Relaxed structures: P63/mmc MoTe2(0001) on P21/c La2SiO5(10-1)

14 cells of MoTe2(0001) on 2 of La2SiO5(10-1), with [5-720] along [111]; the film is strained by −0.3% and −4.4% in the plane and +2.0% along its normal. The learned potential PET-MAD placed the film on the substrate, for up to three pairs of terminations. DFT then relaxed up to 6 Å on each side of the interface, with the rest of the substrate held and the rest of the film rigid, and the same atoms of each slab alone.

The strained slab of P63/mmc MoTe2(0001) alone (56 Mo and 112 Te atoms), relaxed in r2SCAN+rVV10:
168
Lattice="7.5015 9.6815 0 -7.5015 9.6815 0 0 0 38.4" pbc="T T F"
Te -0.009 0.818 6.571
Te -0.545 4.276 6.57
Te -3.759 5.659 6.571
Te 2.134 6.35 6.571
Te -1.081 7.734 6.571
Te 4.814 8.425 6.571
Te -4.296 9.116 6.571
Te 1.599 9.808 6.571
Te -1.616 11.192 6.571
Te 4.277 11.883 6.572
Te -4.831 12.574 6.57
Te 1.063 13.266 6.572
Te -2.152 14.649 6.571
Te 0.527 16.724 6.571
Mo 0.692 2.675 8.391
Mo -2.522 4.058 8.392
Mo 3.371 4.749 8.392
Mo 0.156 6.133 8.392
Mo -3.058 7.516 8.392
Mo 2.836 8.207 8.391
Mo -6.274 8.899 8.392
Mo -0.379 9.591 8.392
Mo 5.514 10.282 8.392
Mo -3.594 10.973 8.391
Mo 2.3 11.665 8.393
Mo -0.916 13.048 8.392
Mo 1.764 15.123 8.392
Mo -1.45 16.506 8.392
Te -0.008 0.816 10.217
Te -0.544 4.274 10.218
Te -3.759 5.657 10.219
Te 2.135 6.349 10.219
Te -1.08 7.731 10.219
Te 4.814 8.422 10.218
Te -4.295 9.115 10.218
Te 1.6 9.806 10.218
Te -1.616 11.19 10.219
Te 4.278 11.882 10.219
Te -4.831 12.572 10.218
Te 1.063 13.265 10.219
Te -2.151 14.646 10.218
Te 0.527 16.721 10.219
Te 0.661 2.719 13.742
Te -2.554 4.102 13.742
Te 3.34 4.794 13.742
Te 0.125 6.177 13.742
Te -3.09 7.56 13.742
Te 2.804 8.251 13.742
Te -6.305 8.943 13.742
Te -0.41 9.634 13.742
Te 5.484 10.326 13.742
Te -3.625 11.017 13.742
Te 2.269 11.709 13.742
Te -0.946 13.092 13.742
Te 1.733 15.166 13.742
Te -1.482 16.55 13.742
Mo -0.041 0.863 15.568
Mo -0.577 4.32 15.568
Mo -3.792 5.703 15.568
Mo 2.102 6.395 15.568
Mo -1.113 7.778 15.568
Mo 4.781 8.469 15.568
Mo -4.328 9.161 15.568
Mo 1.566 9.852 15.568
Mo -1.649 11.236 15.568
Mo 4.245 11.927 15.568
Mo -4.864 12.619 15.568
Mo 1.03 13.31 15.568
Mo -2.185 14.693 15.568
Mo 0.494 16.768 15.568
Te 0.662 2.718 17.396
Te -2.553 4.101 17.396
Te 3.341 4.793 17.396
Te 0.127 6.176 17.396
Te -3.088 7.559 17.396
Te 2.806 8.25 17.396
Te -6.303 8.942 17.396
Te -0.409 9.633 17.396
Te 5.485 10.325 17.396
Te -3.624 11.017 17.396
Te 2.27 11.708 17.396
Te -0.945 13.091 17.396
Te 1.734 15.166 17.396
Te -1.481 16.549 17.396
Te -0.037 0.859 21.004
Te -0.573 4.317 21.004
Te -3.788 5.7 21.004
Te 2.106 6.391 21.004
Te -1.109 7.774 21.004
Te 4.785 8.466 21.004
Te -4.324 9.158 21.004
Te 1.57 9.849 21.004
Te -1.645 11.232 21.004
Te 4.249 11.924 21.004
Te -4.86 12.615 21.004
Te 1.034 13.307 21.004
Te -2.181 14.69 21.004
Te 0.498 16.765 21.004
Mo 0.665 2.716 22.83
Mo -2.549 4.099 22.83
Mo 3.345 4.79 22.83
Mo 0.13 6.174 22.83
Mo -3.085 7.557 22.83
Mo 2.809 8.248 22.83
Mo -6.3 8.94 22.83
Mo -0.406 9.631 22.83
Mo 5.488 10.323 22.83
Mo -3.621 11.014 22.83
Mo 2.273 11.706 22.83
Mo -0.942 13.089 22.83
Mo 1.737 15.164 22.83
Mo -1.478 16.547 22.83
Te -0.04 0.86 24.657
Te -0.575 4.317 24.657
Te -3.791 5.701 24.657
Te 2.104 6.392 24.657
Te -1.111 7.775 24.657
Te 4.783 8.467 24.657
Te -4.326 9.158 24.657
Te 1.568 9.85 24.657
Te -1.647 11.233 24.657
Te 4.247 11.924 24.657
Te -4.862 12.616 24.657
Te 1.032 13.307 24.657
Te -2.183 14.691 24.657
Te 0.496 16.765 24.657
Te 0.64 2.745 28.183
Te -2.575 4.128 28.183
Te 3.319 4.82 28.183
Te 0.104 6.203 28.183
Te -3.111 7.586 28.183
Te 2.783 8.278 28.183
Te -6.326 8.969 28.183
Te -0.432 9.661 28.183
Te 5.463 10.352 28.183
Te -3.647 11.044 28.183
Te 2.248 11.735 28.183
Te -0.967 13.118 28.183
Te 1.712 15.193 28.183
Te -1.503 16.576 28.183
Mo -0.06 0.887 30.009
Mo -0.596 4.345 30.009
Mo -3.811 5.728 30.009
Mo 2.083 6.419 30.009
Mo -1.132 7.802 30.009
Mo 4.762 8.494 30.009
Mo -4.347 9.185 30.009
Mo 1.547 9.877 30.009
Mo -1.668 11.26 30.009
Mo 4.226 11.951 30.009
Mo -4.883 12.643 30.009
Mo 1.011 13.335 30.009
Mo -2.204 14.718 30.009
Mo 0.476 16.792 30.009
Te 0.641 2.744 31.83
Te -2.574 4.127 31.83
Te 3.32 4.818 31.83
Te 0.106 6.201 31.83
Te -3.109 7.584 31.83
Te 2.785 8.276 31.83
Te -6.324 8.967 31.83
Te -0.43 9.659 31.83
Te 5.464 10.35 31.83
Te -3.645 11.042 31.83
Te 2.249 11.733 31.83
Te -0.966 13.117 31.83
Te 1.713 15.191 31.83
Te -1.502 16.574 31.83
